Relaxed structures from a DFT study of La in place of Hf paired with a vacancy of O at the 180° domain wall on (100) in polar orthorhombic (Pca21) HfO2

They can include metastable forms and reference structures, such as a clean host or a free molecule. Learned potentials proposed many of the starting structures, and made any amorphous part.

The defect with the wall at one place (Hf63LaO127, charge +1), relaxed in r2SCAN+rVV10:
191
Lattice="5.0433 5.0175 0 -5.0433 5.0175 0 -0.0796 -0.0986 41.7542" pbc="T T T"
Hf 0.091 4.916 0.164
Hf 0.091 9.933 0.165
O -2.799 5.764 0.601
O 2.246 5.764 0.601
O -1.251 3.399 1.254
O -1.251 8.416 1.254
O 1.271 3.586 1.358
O 1.271 8.603 1.358
O -0.483 0.779 1.942
O -0.483 5.797 1.941
Hf -2.42 4.887 2.423
Hf 2.624 4.887 2.423
Hf 0.052 2.562 2.76
Hf 0.052 7.58 2.76
O -3.1 6.624 3.232
O 1.943 6.624 3.232
O -1.189 3.943 3.842
O 3.855 3.943 3.842
O -3.718 3.93 3.967
O 1.326 3.93 3.968
O -0.616 1.592 4.518
O -0.616 6.609 4.518
Hf -2.461 2.567 5.014
Hf 2.582 2.567 5.014
Hf 0.059 4.893 5.359
Hf 0.059 9.911 5.359
O -3.148 5.879 5.87
O 1.895 5.879 5.87
O -1.21 3.53 6.43
O -1.21 8.548 6.429
O 1.315 3.532 6.581
O 1.315 8.549 6.579
O -0.631 0.862 7.126
O -0.631 5.879 7.125
Hf -2.474 4.912 7.619
Hf 2.57 4.913 7.62
Hf 0.042 2.579 7.96
Hf 0.042 7.596 7.96
O -3.164 6.618 8.488
O 1.879 6.618 8.489
O -1.221 3.954 9.034
O 3.823 3.953 9.031
O -3.744 3.958 9.186
O 1.3 3.956 9.19
O -0.65 1.611 9.735
O -0.651 6.628 9.734
Hf -2.487 2.589 10.224
Hf 2.557 2.586 10.224
Hf 0.029 4.917 10.564
Hf 0.031 9.935 10.561
O -3.185 5.906 11.101
O 1.859 5.907 11.101
O -1.236 3.559 11.644
O -1.236 8.58 11.636
O 1.286 3.555 11.805
O 1.288 8.567 11.795
O -0.664 0.891 12.345
O -0.664 5.906 12.341
Hf -2.503 4.938 12.83
Hf 2.542 4.938 12.824
Hf 0.016 2.6 13.174
Hf 0.014 7.62 13.163
O -3.191 6.646 13.711
O 1.841 6.633 13.721
O 3.798 3.969 14.234
O -1.246 3.971 14.255
O -3.773 3.997 14.391
O 1.277 3.986 14.421
O -0.688 1.628 14.966
O -0.678 6.64 14.955
Hf -2.521 2.607 15.428
Hf 2.541 2.624 15.43
Hf 0.011 4.935 15.782
Hf -0.005 9.954 15.772
O -3.239 5.966 16.327
O 1.822 5.941 16.372
O -1.251 8.616 16.823
O -1.26 3.579 16.869
O 1.269 8.565 16.942
O 1.27 3.558 17.049
O -0.713 5.924 17.566
O -0.653 0.898 17.654
Hf -2.554 4.976 17.977
Hf 2.525 4.923 18.074
Hf -0.011 2.664 18.428
Hf 0.04 7.594 18.361
O -3.309 6.583 19.106
O 1.887 6.57 19.085
O 3.713 3.81 19.372
O -3.712 3.94 19.394
O -1.297 4.096 19.453
O 1.239 4.045 19.69
O -0.796 1.909 20.27
O -0.411 6.771 20.271
Hf -2.531 2.814 20.592
Hf -2.389 7.599 20.716
La -4.892 5.075 20.931
Hf -0.108 4.894 21.037
O -2.303 5.703 21.506
O 1.27 3.315 22.168
O 1.337 8.315 22.212
O -1.226 3.624 22.276
O -1.317 8.709 22.273
O 0.775 5.824 22.644
O 0.612 0.757 23.053
Hf -2.596 4.832 23.405
Hf 2.396 4.725 23.476
Hf -0.048 2.492 23.692
Hf -0.003 7.551 23.66
O 3.143 6.516 24.011
O -1.815 6.538 24.141
O 1.193 3.849 24.789
O -3.844 3.854 24.782
O -1.319 3.817 24.916
O 3.735 3.829 24.913
O 0.678 6.468 25.331
O 0.637 1.539 25.496
Hf -2.581 2.481 25.96
Hf 2.481 2.468 25.996
Hf -0.059 4.813 26.33
Hf -0.045 9.847 26.317
O -1.886 5.783 26.792
O 3.143 5.783 26.756
O 1.214 8.444 27.34
O 1.215 3.446 27.361
O -1.314 3.448 27.51
O -1.313 8.471 27.51
O 0.632 5.814 28.017
O 0.625 0.765 28.059
Hf -2.579 4.808 28.593
Hf 2.466 4.818 28.581
Hf -0.059 2.483 28.923
Hf -0.062 7.507 28.926
O -1.901 6.528 29.404
O 3.139 6.535 29.399
O -3.85 3.866 29.957
O 1.193 3.874 29.952
O -1.327 3.857 30.114
O 3.716 3.86 30.112
O 0.619 6.529 30.647
O 0.617 1.518 30.656
Hf -2.594 2.499 31.191
Hf 2.449 2.503 31.189
Hf -0.077 4.832 31.53
Hf -0.077 9.851 31.53
O -1.915 5.809 32.016
O 3.128 5.807 32.016
O 1.179 3.462 32.564
O 1.179 8.478 32.563
O -1.345 3.466 32.72
O -1.345 8.484 32.719
O 0.597 0.799 33.265
O 0.598 5.819 33.262
Hf -2.608 4.839 33.793
Hf 2.436 4.839 33.794
Hf -0.093 2.506 34.134
Hf -0.093 7.524 34.134
O -1.936 6.557 34.626
O 3.107 6.557 34.626
O -3.882 3.887 35.172
O 1.161 3.888 35.172
O -1.358 3.888 35.322
O 3.685 3.888 35.322
O 0.579 1.54 35.882
O 0.579 6.557 35.882
Hf -2.628 2.526 36.394
Hf 2.416 2.525 36.394
Hf -0.108 4.851 36.739
Hf -0.107 9.869 36.739
O -1.953 5.826 37.233
O 3.09 5.826 37.233
O 1.148 3.488 37.784
O 1.148 8.506 37.784
O -1.381 3.476 37.91
O -1.381 8.493 37.91
O 0.53 0.794 38.52
O 0.53 5.812 38.52
Hf -2.622 4.856 38.993
Hf 2.422 4.856 38.993
Hf -0.151 2.531 39.33
Hf -0.15 7.549 39.33
O -2.088 6.639 39.81
O 2.955 6.639 39.809
O -3.841 3.833 40.394
O 1.203 3.832 40.394
O -1.319 4.02 40.498
O 3.724 4.019 40.498
O 0.226 1.654 41.151
O 0.228 6.671 41.151
Hf -2.661 2.502 41.588
Hf 2.382 2.502 41.589

The defect with the wall at one place (Hf63LaO127, charge +1), relaxed in r2SCAN+rVV10:
191
Lattice="5.0433 5.0175 0 -5.0433 5.0175 0 -0.0796 -0.0986 41.7542" pbc="T T T"
Hf -4.944 4.92 0.162
Hf 0.099 4.92 0.162
O -2.79 5.768 0.601
O 2.253 5.768 0.601
O -1.241 3.399 1.252
O -1.241 8.417 1.252
O 1.28 3.588 1.357
O 1.28 8.605 1.356
O -0.473 0.78 1.94
O -0.473 5.798 1.94
Hf -2.407 4.885 2.421
Hf 2.636 4.885 2.421
Hf 0.065 2.561 2.758
Hf 0.064 7.579 2.758
O -3.087 6.622 3.232
O 1.957 6.622 3.232
O -1.174 3.94 3.84
O 3.869 3.94 3.84
O -3.702 3.926 3.966
O 1.341 3.926 3.966
O -0.6 1.588 4.518
O -0.6 6.605 4.518
Hf -2.445 2.562 5.013
Hf -2.445 7.579 5.013
Hf 0.077 4.888 5.358
Hf 0.076 9.906 5.358
O -3.129 5.871 5.869
O 1.915 5.871 5.87
O -1.19 3.522 6.428
O -1.19 8.54 6.427
O 1.334 3.524 6.579
O 1.334 8.541 6.578
O -0.611 0.853 7.125
O -0.611 5.87 7.125
Hf -2.453 4.902 7.617
Hf 2.591 4.902 7.619
Hf 0.064 2.569 7.959
Hf 0.063 7.586 7.958
O -3.142 6.607 8.487
O 1.902 6.607 8.488
O -1.198 3.941 9.033
O 3.846 3.94 9.03
O -3.72 3.945 9.185
O 1.324 3.944 9.188
O -0.626 1.598 9.734
O -0.626 6.614 9.733
Hf -2.463 2.574 10.222
Hf 2.581 2.571 10.223
Hf 0.054 4.902 10.563
Hf 0.056 9.921 10.56
O -3.156 5.888 11.099
O 1.886 5.892 11.102
O -1.209 3.541 11.644
O -1.208 8.562 11.634
O 1.313 3.537 11.801
O 1.316 8.55 11.793
O -0.637 0.874 12.343
O -0.636 5.887 12.341
Hf -2.474 4.918 12.828
Hf 2.57 4.918 12.822
Hf 0.044 2.581 13.173
Hf 0.045 7.598 13.161
O -3.163 6.626 13.706
O 1.871 6.609 13.728
O 3.828 3.946 14.232
O -1.215 3.953 14.259
O -3.74 3.972 14.388
O 1.31 3.969 14.417
O -0.658 1.604 14.959
O -0.646 6.617 14.951
Hf -2.487 2.589 15.43
Hf 2.571 2.597 15.425
Hf 0.042 4.915 15.784
Hf 0.022 9.923 15.767
O -3.208 5.933 16.319
O 1.848 5.939 16.398
O -1.218 8.575 16.826
O -1.223 3.545 16.881
O 1.317 3.552 17.028
O 1.295 8.537 16.952
O -0.641 0.866 17.61
O -0.672 5.893 17.561
Hf -2.523 4.955 17.982
Hf 2.56 4.9 18.07
Hf 0.057 2.607 18.397
Hf 0.058 7.568 18.373
O -3.241 6.563 19.037
O 1.839 6.459 19.213
O 3.757 3.801 19.368
O -3.674 3.889 19.408
O -1.245 4.125 19.496
O 1.282 3.937 19.688
O -0.756 1.839 20.138
O -0.521 6.692 20.27
Hf -2.436 2.809 20.584
Hf -2.383 7.615 20.735
Hf -0.032 4.879 21.016
La -4.936 5.009 20.985
O -2.792 5.839 21.606
O -1.129 3.528 22.126
O 1.418 3.805 22.226
O 1.442 8.376 22.229
O -1.203 8.469 22.274
O -0.365 5.772 22.909
O -0.559 0.88 23.095
Hf -2.362 4.868 23.384
Hf 2.735 4.775 23.579
Hf 0.222 2.611 23.714
Hf 0.176 7.534 23.68
O 2.166 6.648 24.007
O -2.761 6.753 24.061
O -1.225 3.724 24.802
O -3.752 4.11 24.796
O 1.299 4.09 24.91
O -1.21 8.742 24.913
O 0.345 1.706 25.583
O 0.284 6.688 25.581
Hf 2.409 2.504 26.037
Hf 2.381 7.538 25.954
Hf -0.08 4.853 26.348
Hf -0.046 9.9 26.326
O -2.039 5.736 26.704
O 3.027 5.776 26.672
O 1.19 3.445 27.421
O 1.191 8.463 27.371
O -1.342 3.479 27.482
O -1.333 8.526 27.509
O 0.57 0.778 28.077
O 0.567 5.796 28.07
Hf -2.61 4.822 28.587
Hf 2.434 4.838 28.586
Hf -0.088 2.519 28.927
Hf -0.09 7.536 28.921
O -1.946 6.565 29.368
O 3.095 6.57 29.373
O -3.872 3.894 29.964
O 1.175 3.904 29.976
O -1.349 3.882 30.106
O 3.693 3.882 30.111
O 0.584 1.547 30.658
O 0.581 6.566 30.657
Hf -2.618 2.52 31.187
Hf 2.427 2.522 31.186
Hf -0.092 4.853 31.53
Hf -0.095 9.87 31.529
O -1.94 5.824 32.004
O 3.103 5.824 32.005
O 1.166 3.476 32.57
O 1.165 8.496 32.566
O -1.358 3.483 32.714
O -1.358 8.502 32.716
O 0.579 0.813 33.264
O 0.582 5.832 33.264
Hf -2.62 4.855 33.789
Hf 2.424 4.854 33.791
Hf -0.103 2.524 34.132
Hf -0.103 7.541 34.132
O -1.947 6.572 34.62
O 3.096 6.572 34.62
O -3.889 3.902 35.172
O 1.155 3.903 35.173
O -1.365 3.903 35.319
O 3.678 3.902 35.32
O 0.572 1.555 35.88
O 0.571 6.572 35.88
Hf -2.632 2.537 36.391
Hf 2.411 2.536 36.392
Hf -0.11 4.863 36.737
Hf -0.11 9.881 36.737
O -1.956 5.837 37.23
O 3.087 5.837 37.23
O 1.147 3.498 37.783
O 1.147 8.516 37.783
O -1.381 3.485 37.907
O -1.381 8.503 37.908
O 0.531 0.802 38.517
O 0.531 5.82 38.517
Hf -2.62 4.863 38.991
Hf 2.424 4.864 38.991
Hf -0.148 2.54 39.328
Hf -0.148 7.557 39.328
O -2.083 6.645 39.808
O 2.961 6.645 39.808
O -3.835 3.837 40.392
O 1.208 3.837 40.392
O -1.314 4.026 40.496
O 3.729 4.026 40.496
O 0.234 1.657 41.148
O 0.234 6.675 41.148
Hf -2.654 2.505 41.587
Hf 2.389 2.505 41.587

The defect with the wall at one place (Hf63LaO127, charge +1), relaxed in r2SCAN+rVV10:
191
Lattice="5.0433 5.0175 0 -5.0433 5.0175 0 -0.0796 -0.0986 41.7542" pbc="T T T"
Hf -4.942 4.923 0.164
Hf 0.101 4.923 0.164
O -2.789 5.769 0.603
O 2.254 5.769 0.603
O -1.24 3.4 1.253
O -1.24 8.418 1.253
O 1.281 3.589 1.358
O 1.281 8.607 1.358
O -0.473 0.781 1.942
O -0.473 5.798 1.942
Hf -2.406 4.885 2.423
Hf 2.637 4.885 2.423
Hf 0.065 2.561 2.76
Hf 0.065 7.579 2.76
O -3.087 6.621 3.233
O 1.956 6.621 3.233
O -1.174 3.938 3.842
O 3.869 3.938 3.842
O -3.702 3.925 3.968
O 1.341 3.925 3.968
O -0.6 1.585 4.519
O -0.6 6.603 4.519
Hf -2.446 2.558 5.014
Hf -2.446 7.576 5.014
Hf 0.076 4.886 5.359
Hf 0.076 9.903 5.359
O -3.129 5.868 5.871
O 1.914 5.868 5.872
O -1.191 3.518 6.43
O -1.191 8.535 6.429
O 1.332 3.52 6.58
O 1.332 8.537 6.579
O -0.613 0.848 7.127
O -0.613 5.865 7.126
Hf -2.454 4.896 7.619
Hf 2.59 4.896 7.62
Hf 0.062 2.563 7.96
Hf 0.062 7.58 7.96
O -3.144 6.6 8.489
O 1.899 6.6 8.49
O -1.2 3.934 9.034
O 3.844 3.933 9.032
O -3.721 3.937 9.187
O 1.322 3.936 9.19
O -0.628 1.589 9.735
O -0.628 6.606 9.734
Hf -2.465 2.565 10.224
Hf 2.578 2.562 10.224
Hf 0.051 4.894 10.564
Hf 0.053 9.913 10.561
O -3.159 5.878 11.101
O 1.883 5.883 11.105
O -1.211 3.53 11.645
O -1.21 8.551 11.636
O 1.311 3.527 11.803
O 1.313 8.539 11.795
O -0.641 0.863 12.343
O -0.64 5.876 12.341
Hf -2.477 4.905 12.829
Hf 2.568 4.905 12.825
Hf 0.041 2.569 13.174
Hf 0.043 7.586 13.163
O -3.169 6.611 13.709
O 1.865 6.593 13.733
O 3.824 3.932 14.235
O -1.218 3.94 14.259
O -3.742 3.957 14.391
O 1.308 3.956 14.42
O -0.664 1.587 14.955
O -0.652 6.602 14.95
Hf -2.49 2.576 15.431
Hf 2.567 2.579 15.428
Hf 0.038 4.901 15.784
Hf 0.018 9.907 15.769
O -3.215 5.919 16.328
O 1.837 5.937 16.415
O -1.221 8.552 16.83
O -1.223 3.527 16.877
O 1.319 3.541 17.024
O 1.29 8.523 16.959
O -0.66 0.849 17.593
O -0.675 5.874 17.56
Hf -2.521 4.928 17.99
Hf 2.552 4.887 18.075
Hf 0.062 2.578 18.386
Hf 0.042 7.554 18.376
O -3.247 6.523 19.044
O 1.79 6.383 19.294
O -3.655 3.833 19.42
O 3.756 3.803 19.367
O -1.236 4.101 19.496
O 1.278 3.88 19.678
O -0.762 1.79 20.091
O -0.585 6.681 20.246
Hf -2.406 2.768 20.603
Hf -2.404 7.611 20.742
Hf -0.002 4.899 20.98
La -4.936 4.969 20.982
O -2.881 5.9 21.67
O -1.103 3.56 22.089
O 1.425 3.855 22.236
O -1.201 8.437 22.301
O 1.48 8.357 22.273
O -0.418 5.819 22.848
O -0.821 1.014 22.885
Hf -2.335 4.861 23.383
Hf 2.731 4.792 23.579
Hf 0.159 2.584 23.711
Hf 0.147 7.528 23.724
O 1.948 6.543 24.211
O -3.05 6.623 24.164
O -3.643 3.935 24.85
O -1.11 3.872 24.751
O -1.102 8.883 24.866
O 1.394 3.879 24.953
O -0.435 1.594 25.504
O -0.485 6.576 25.541
Hf -2.391 2.514 25.976
Hf -2.4 7.503 26.039
Hf -4.854 4.847 26.341
Hf 0.177 4.841 26.347
O -2.794 5.665 26.692
O 2.292 5.692 26.697
O -1.233 3.616 27.424
O 1.288 8.287 27.426
O 1.292 3.269 27.474
O -1.232 8.624 27.453
O 0.276 0.678 28.19
O 0.302 5.694 28.188
Hf -2.624 4.83 28.609
Hf 2.429 4.838 28.608
Hf -0.077 2.522 28.94
Hf -0.072 7.535 28.93
O -2.029 6.615 29.317
O 3.007 6.628 29.33
O -3.856 3.929 29.994
O 1.19 3.936 30.008
O -1.336 3.883 30.099
O 3.709 3.876 30.105
O 0.562 1.583 30.682
O 0.556 6.604 30.686
Hf -2.617 2.537 31.191
Hf 2.428 2.54 31.189
Hf -0.088 4.864 31.532
Hf -0.09 9.88 31.531
O -1.951 5.826 31.986
O 3.094 5.826 31.988
O 1.171 3.484 32.582
O 1.169 8.505 32.578
O -1.353 3.496 32.713
O -1.353 8.514 32.715
O 0.576 0.82 33.27
O 0.578 5.838 33.27
Hf -2.618 4.865 33.789
Hf 2.426 4.864 33.792
Hf -0.099 2.536 34.134
Hf -0.099 7.553 34.134
O -1.948 6.585 34.615
O 3.095 6.585 34.615
O -3.883 3.914 35.176
O 1.16 3.914 35.178
O -1.361 3.913 35.319
O 3.682 3.912 35.32
O 0.572 1.565 35.882
O 0.572 6.583 35.882
Hf -2.628 2.545 36.392
Hf 2.415 2.545 36.392
Hf -0.106 4.871 36.738
Hf -0.106 9.889 36.738
O -1.955 5.843 37.23
O 3.089 5.844 37.23
O 1.151 3.504 37.785
O 1.151 8.522 37.785
O -1.377 3.492 37.908
O -1.377 8.509 37.908
O 0.534 0.808 38.519
O 0.534 5.826 38.519
Hf -2.617 4.868 38.992
Hf 2.427 4.868 38.992
Hf -0.145 2.545 39.33
Hf -0.145 7.563 39.33
O -2.08 6.649 39.809
O 2.964 6.65 39.809
O -3.832 3.841 40.394
O 1.211 3.841 40.394
O -1.312 4.03 40.498
O 3.731 4.03 40.498
O 0.237 1.661 41.149
O 0.237 6.678 41.149
Hf -2.653 2.507 41.589
Hf 2.39 2.507 41.589
